Relaxed structures: In0.1875Ga0.8125N/Al0.0625Ga0.9375N on GaN(10−10)

Each layer is strained to the substrate's lattice, and an alloy is one quasirandom cell.

A superlattice of the two layers (Al2Ga56In6N64), relaxed in r2SCAN:
128
Lattice="10.362 0 0 0 6.364 0 0 0 22.4196" pbc="T T T"
N 0.535 1.574 0.772
N 0.535 4.79 0.772
Ga 3.957 1.575 0.924
Ga 3.957 4.789 0.924
N 5.899 1.591 0.977
Ga 8.997 1.58 0.952
N 5.899 4.773 0.977
Ga 8.997 4.784 0.952
N 3.352 3.182 1.764
In 1.3 0 1.905
N 3.424 0 1.947
In 1.242 3.182 1.879
Ga 6.521 3.182 1.929
N 8.468 3.182 1.948
Ga 6.472 0 1.955
N 8.424 0 1.963
N 5.853 0 3.83
Ga 9.038 0 3.834
In 3.893 3.182 3.792
N 6.003 3.182 3.808
Ga 9.04 3.182 3.839
N 0.605 0 3.895
Ga 3.903 0 3.851
N 0.634 3.182 3.903
N 3.198 1.503 4.848
Ga 1.249 1.577 4.801
Ga 6.507 1.582 4.775
N 8.429 1.586 4.781
Ga 1.249 4.787 4.801
Ga 6.507 4.782 4.774
N 8.429 4.778 4.781
N 3.198 4.861 4.848
N 0.537 1.609 6.557
Ga 3.95 1.586 6.639
N 5.896 1.59 6.638
Ga 9 1.6 6.649
N 0.537 4.755 6.557
Ga 3.95 4.778 6.639
N 5.896 4.774 6.638
Ga 9 4.764 6.649
N 3.358 0 7.523
Ga 6.516 0 7.603
N 8.461 0 7.638
N 3.428 3.182 7.639
Ga 6.466 3.182 7.625
N 8.416 3.182 7.648
In 1.25 0 7.656
In 1.304 3.182 7.682
In 3.907 0 9.542
N 6.016 0 9.485
Ga 9.026 0 9.534
Ga 3.909 3.182 9.542
N 5.859 3.182 9.501
Ga 9.026 3.182 9.522
N 0.616 0 9.682
N 0.588 3.182 9.675
Ga 6.504 1.602 10.457
N 8.437 1.598 10.475
N 3.185 1.698 10.539
N 3.185 4.666 10.539
Ga 6.504 4.762 10.457
N 8.437 4.766 10.475
Ga 1.247 1.605 10.57
Ga 1.247 4.759 10.57
Ga 3.86 1.605 12.349
N 5.819 1.589 12.291
Ga 9.063 1.59 12.326
Ga 3.86 4.759 12.349
N 5.819 4.775 12.291
Ga 9.063 4.774 12.326
N 0.653 1.555 12.411
N 0.653 4.809 12.411
N 3.181 0 13.244
Ga 6.461 0 13.224
N 8.408 0 13.236
Ga 6.461 3.182 13.226
N 8.415 3.182 13.237
Al 1.279 0 13.278
Ga 1.283 3.182 13.28
N 3.235 3.182 13.286
N 0.662 0 15.059
Ga 3.868 0 15.078
N 5.822 0 15.067
Ga 9.063 0 15.076
N 0.638 3.182 15.101
Ga 3.882 3.182 15.105
N 5.835 3.182 15.073
Ga 9.051 3.182 15.083
Ga 1.284 1.59 16.002
N 3.239 1.588 16.008
Ga 6.466 1.588 15.999
N 8.42 1.587 16.001
Ga 1.284 4.774 16.002
N 3.239 4.776 16.008
Ga 6.466 4.776 15.999
N 8.42 4.777 16.001
N 0.662 1.627 17.841
Ga 3.871 1.596 17.846
N 5.825 1.593 17.841
Ga 9.064 1.594 17.841
N 0.662 4.737 17.841
Ga 3.871 4.768 17.846
N 5.825 4.771 17.841
Ga 9.064 4.77 17.841
Ga 1.284 0 18.718
Al 1.28 3.182 18.724
N 3.238 0 18.751
Ga 6.467 0 18.762
N 8.421 0 18.756
N 3.182 3.182 18.759
Ga 6.466 3.182 18.766
N 8.414 3.182 18.761
N 0.644 0 20.533
N 0.666 3.182 20.495
Ga 3.876 0 20.585
N 5.826 0 20.605
Ga 9.058 0 20.598
Ga 3.859 3.182 20.597
N 5.812 3.182 20.607
Ga 9.07 3.182 20.598
Ga 1.279 1.591 21.44
Ga 1.279 4.773 21.44
N 3.243 1.577 21.524
Ga 6.468 1.592 21.525
N 8.405 1.593 21.516
N 3.243 4.787 21.524
Ga 6.468 4.772 21.525
N 8.405 4.771 21.516
